Relaxed surfaces of Ac2TeSn (R-3m)

Miller indices refer to the conventional cell with roughly a = 4.8 Å, c = 23.6 Å. A slab's termination, or an adsorbate's site, needn't be the most stable one. Unless it was free, the lattice is the bulk crystal's, which may come from another functional.

A (10-14) slab (6 Ac, 3 Sn and 3 Te atoms), relaxed in RPBE:
12
Lattice="4.8702 0 0 0 9.7292 0 0 0 22.8244" pbc="T T F"
Sn 2.435 7.248 7.899
Te 2.435 2.447 7.984
Ac 0 4.979 8.074
Ac 0 9.612 8.128
Ac 2.435 7.411 11.329
Sn 0 0 11.412
Te 0 4.865 11.412
Ac 2.435 2.318 11.495
Ac 0 0.117 14.697
Ac 0 4.751 14.75
Te 2.435 7.282 14.841
Sn 2.435 2.481 14.925

A (10-14) slab with H added as an adsorbate (12 Ac, 1 H, 6 Sn and 6 Te atoms), relaxed in RPBE with the first 16 atoms held:
25
Lattice="-9.7405 0 0 -4.8702 -9.7292 0 0 0 22.8244" pbc="T T F"
Sn -7.305 -2.481 6.649
Sn -2.435 -2.481 6.649
Te -12.176 -7.282 6.734
Te -7.305 -7.282 6.734
Ac -9.74 -4.751 6.824
Ac -4.87 -4.751 6.824
Ac -9.74 -0.117 6.878
Ac -4.87 -0.117 6.878
Ac -7.305 -2.318 10.079
Ac -2.435 -2.318 10.079
Ac -12.176 -7.411 10.245
Ac -7.305 -7.411 10.245
Te -9.74 -4.865 10.162
Te -4.87 -4.865 10.162
Sn -4.87 0 10.162
Sn 0 0 10.162
Ac -9.807 -9.706 13.441
Ac -4.872 -9.589 13.432
Ac -4.87 -5.016 13.478
Ac -9.806 -4.894 13.482
Te -7.339 -2.466 13.617
Te -2.476 -2.461 13.611
Sn -12.15 -7.259 13.699
Sn -7.429 -7.267 13.742
H -5.609 -7.275 14.395

A (10-14) slab with H added as an adsorbate (12 Ac, 1 H, 6 Sn and 6 Te atoms), relaxed in RPBE with the first 16 atoms held:
25
Lattice="-9.7405 0 0 -4.8702 -9.7292 0 0 0 22.8244" pbc="T T F"
Sn -7.305 -2.481 6.649
Sn -2.435 -2.481 6.649
Te -12.176 -7.282 6.734
Te -7.305 -7.282 6.734
Ac -9.74 -4.751 6.824
Ac -4.87 -4.751 6.824
Ac -9.74 -0.117 6.878
Ac -4.87 -0.117 6.878
Ac -7.305 -2.318 10.079
Ac -2.435 -2.318 10.079
Ac -12.176 -7.411 10.245
Ac -7.305 -7.411 10.245
Te -9.74 -4.865 10.162
Te -4.87 -4.865 10.162
Sn -4.87 0 10.162
Sn 0 0 10.162
Ac -9.651 -9.705 13.433
Ac -4.96 -9.705 13.432
Ac -9.737 -5.034 13.478
Ac -4.871 -5.035 13.477
Te -7.303 -2.526 13.593
Te -2.436 -2.518 13.612
Sn -12.178 -7.429 13.697
Sn -7.305 -7.302 13.725
H -12.185 -5.784 14.587

A (10-14) slab with CO added as an adsorbate (12 Ac, 1 C, 1 O, 6 Sn and 6 Te atoms), relaxed in RPBE with the first 16 atoms held:
26
Lattice="-9.7405 0 0 -4.8702 -9.7292 0 0 0 22.8244" pbc="T T F"
Sn -7.305 -2.481 6.649
Sn -2.435 -2.481 6.649
Te -12.176 -7.282 6.734
Te -7.305 -7.282 6.734
Ac -9.74 -4.751 6.824
Ac -4.87 -4.751 6.824
Ac -9.74 -0.117 6.878
Ac -4.87 -0.117 6.878
Ac -7.305 -2.318 10.079
Ac -2.435 -2.318 10.079
Ac -12.176 -7.411 10.245
Ac -7.305 -7.411 10.245
Te -9.74 -4.865 10.162
Te -4.87 -4.865 10.162
Sn -4.87 0 10.162
Sn 0 0 10.162
Ac -4.87 -9.637 13.44
Ac -9.74 -9.643 13.454
Ac -9.74 -4.982 13.505
Ac -4.87 -5.001 13.592
Te -7.32 -2.455 13.584
Te -2.42 -2.456 13.584
Sn -12.168 -7.276 13.685
Sn -7.313 -7.276 13.685
C -4.849 -6.189 16.08
O -4.843 -6.684 17.126

A (10-14) slab with CO added as an adsorbate (12 Ac, 1 C, 1 O, 6 Sn and 6 Te atoms), relaxed in RPBE with the first 16 atoms held:
26
Lattice="-9.7405 0 0 -4.8702 -9.7292 0 0 0 22.8244" pbc="T T F"
Sn -7.305 -2.481 6.649
Sn -2.435 -2.481 6.649
Te -12.176 -7.282 6.734
Te -7.305 -7.282 6.734
Ac -9.74 -4.751 6.824
Ac -4.87 -4.751 6.824
Ac -9.74 -0.117 6.878
Ac -4.87 -0.117 6.878
Ac -7.305 -2.318 10.079
Ac -2.435 -2.318 10.079
Ac -12.176 -7.411 10.245
Ac -7.305 -7.411 10.245
Te -9.74 -4.865 10.162
Te -4.87 -4.865 10.162
Sn -4.87 0 10.162
Sn 0 0 10.162
Ac -9.677 -9.682 13.438
Ac -4.913 -9.654 13.431
Te -2.424 -2.4 13.469
Sn -12.177 -7.377 13.632
Te -7.307 -2.484 13.605
Sn -7.316 -7.302 13.704
Ac -9.706 -4.994 13.678
Ac -4.796 -5.026 13.654
C -12.376 -5.376 15.175
O -11.349 -5.086 15.776

A (10-14) slab with CO added as an adsorbate (12 Ac, 1 C, 1 O, 6 Sn and 6 Te atoms), relaxed in RPBE with the first 16 atoms held:
26
Lattice="-9.7405 0 0 -4.8702 -9.7292 0 0 0 22.8244" pbc="T T F"
Sn -7.305 -2.481 6.649
Sn -2.435 -2.481 6.649
Te -12.176 -7.282 6.734
Te -7.305 -7.282 6.734
Ac -9.74 -4.751 6.824
Ac -4.87 -4.751 6.824
Ac -9.74 -0.117 6.878
Ac -4.87 -0.117 6.878
Ac -7.305 -2.318 10.079
Ac -2.435 -2.318 10.079
Ac -12.176 -7.411 10.245
Ac -7.305 -7.411 10.245
Te -9.74 -4.865 10.162
Te -4.87 -4.865 10.162
Sn -4.87 0 10.162
Sn 0 0 10.162
Ac -9.741 -9.67 13.439
Ac -9.741 -4.953 13.479
Ac -4.871 -9.57 13.573
Sn -12.108 -7.277 13.62
Sn -7.373 -7.277 13.619
Ac -4.87 -4.961 13.646
Te -7.3 -2.477 13.607
Te -2.441 -2.477 13.607
C -4.872 -7.468 15.168
O -4.872 -6.487 15.888
